Relaxed point defects in RbNbS2 (P63/mmc)

Each is one defect in a periodic cell, named by the atoms that it adds and removes. Nearby atoms may have rearranged, and its site needn't be the most stable one. Unless it was free, the lattice is the bulk crystal's, which may come from another functional.

One Rb vacancy (Nb38Rb37S76, charge -1), relaxed in r2SCAN:
151
Lattice="1.7428 -15.0932 0 -12.1997 -9.0559 0 -3.4856 0 -16.1487" pbc="T T T"
Rb -6.943 -12.093 -16.146
Rb -5.215 -9.08 -16.147
Rb -10.487 -6.053 -16.146
Rb -3.484 -6.004 -16.146
S -10.459 -16.1 -13.652
S -12.203 -19.142 -13.648
S -8.709 -19.117 -13.648
S -13.947 -16.107 -13.646
S -6.952 -16.09 -13.648
S -3.458 -16.084 -13.61
S -12.221 -13.07 -13.648
S -8.72 -13.077 -13.648
S -5.227 -13.084 -13.629
S -1.745 -13.118 -13.611
S -10.479 -10.052 -13.647
S -6.978 -10.065 -13.645
S -3.486 -10.088 -13.645
S -13.976 -10.045 -13.612
S -12.205 -7.045 -13.631
S -8.714 -7.039 -13.645
S -5.226 -7.049 -13.644
S -6.953 -4.013 -13.646
S -3.488 -4.023 -13.629
Nb -12.208 -21.139 -12.1
Nb -10.458 -18.113 -12.119
Nb -6.964 -18.106 -12.116
Nb -12.202 -15.091 -12.118
Nb -8.712 -15.092 -12.119
Nb -5.218 -15.094 -12.098
Nb -1.745 -15.094 -12.071
Nb -13.948 -12.065 -12.099
Nb -10.465 -12.071 -12.117
Nb -6.974 -12.074 -12.108
Nb -3.48 -12.085 -12.098
Nb -12.213 -9.056 -12.1
Nb -8.72 -9.053 -12.115
Nb -5.228 -9.062 -12.113
Nb -1.743 -9.064 -12.115
Nb -10.455 -6.034 -12.11
Nb -6.967 -6.033 -12.114
Nb -3.485 -6.04 -12.108
Nb -5.224 -3.008 -12.098
S -10.454 -22.134 -10.572
S -12.199 -19.118 -10.581
S -8.713 -19.112 -10.584
S -10.458 -16.099 -10.588
S -6.975 -16.099 -10.579
S -12.201 -13.085 -10.581
S -8.721 -13.083 -10.584
S -5.234 -13.081 -10.568
S -10.458 -10.063 -10.582
S -6.975 -10.062 -10.581
S -3.486 -10.065 -10.577
S -1.74 -7.05 -10.582
S -8.711 -7.043 -10.583
S -5.23 -7.049 -10.58
S -6.972 -4.026 -10.578
S -3.488 -4.033 -10.569
S -3.492 -16.104 -10.547
S -1.744 -13.079 -10.549
S -13.942 -10.066 -10.55
Rb -12.196 -21.123 -8.074
Rb -8.71 -21.121 -8.082
Rb -10.457 -18.104 -8.078
Rb -6.972 -18.11 -8.075
Rb -12.2 -15.092 -8.076
Rb -8.715 -15.09 -8.076
Rb -5.233 -15.094 -8.066
Rb -1.747 -15.096 -8.065
Rb -10.455 -12.074 -8.083
Rb -6.971 -12.075 -8.074
Rb -3.487 -12.075 -8.066
Rb -12.196 -9.052 -8.083
Rb -8.71 -9.055 -8.083
Rb -5.227 -9.059 -8.072
Rb -1.742 -9.057 -8.072
Rb -6.971 -6.039 -8.074
Rb -3.486 -6.045 -8.071
Rb -5.232 -3.027 -8.066
Rb -1.747 -3.026 -8.074
S -10.455 -20.116 -5.579
S -6.97 -20.123 -5.571
S -12.202 -17.098 -5.566
S -8.713 -17.099 -5.569
S -5.231 -17.106 -5.566
S -10.457 -14.084 -5.572
S -6.967 -14.087 -5.567
S -3.484 -14.085 -5.567
S -0.002 -14.082 -5.599
S -12.199 -11.071 -5.6
S -8.709 -11.068 -5.58
S -5.221 -11.066 -5.565
S -1.741 -11.065 -5.568
S -10.45 -8.045 -5.601
S -6.968 -8.05 -5.569
S -3.484 -8.049 -5.561
S -5.23 -5.036 -5.564
S -1.743 -5.031 -5.568
S -3.489 -2.015 -5.576
Nb -8.718 -21.141 -4.051
Nb -10.463 -12.064 -4.051
Nb -12.198 -9.055 -4.078
Nb -8.724 -9.054 -4.05
Nb -10.458 -18.108 -4.041
Nb -6.976 -18.116 -4.035
Nb -3.487 -18.115 -4.039
Nb -12.2 -15.084 -4.033
Nb -8.715 -15.087 -4.035
Nb -5.223 -15.096 -4.034
Nb -1.73 -15.092 -4.048
Nb -6.968 -12.075 -4.04
Nb -3.477 -12.079 -4.032
Nb 0.006 -12.084 -4.049
Nb -5.231 -9.057 -4.03
Nb -1.74 -9.058 -4.03
Nb -6.978 -6.043 -4.033
Nb -3.484 -6.036 -4.03
Nb -1.735 -3.01 -4.049
S -10.455 -20.126 -2.52
S -6.99 -20.136 -2.503
S -8.717 -17.1 -2.505
S -5.229 -17.11 -2.503
S -1.738 -17.103 -2.518
S -10.457 -14.061 -2.503
S -6.965 -14.084 -2.504
S -3.463 -14.096 -2.501
S 0.033 -14.103 -2.537
S -8.716 -11.064 -2.52
S -5.222 -11.072 -2.501
S -1.722 -11.08 -2.5
S -12.197 -11.031 -2.538
S -10.484 -8.065 -2.538
S -6.991 -8.059 -2.501
S -3.484 -8.049 -2.496
S 0.004 -8.041 -2.502
S -5.235 -5.032 -2.501
S -1.739 -5.007 -2.5
Rb -8.809 -21.293 0
Rb -10.458 -18.145 -0.002
Rb -6.986 -18.135 -0.001
Rb -3.456 -18.096 -0.002
Rb -8.728 -15.069 -0.002
Rb -5.202 -15.094 -0.002
Rb -1.555 -15.093 0.001
Rb 0.093 -12.236 0
Rb -6.999 -12.056 -0.003
Rb -10.55 -11.912 0
Rb -8.901 -9.056 0
Rb -5.255 -9.055 0.001
Rb -3.471 -6.014 0.001
Rb -1.648 -2.856 -0.001
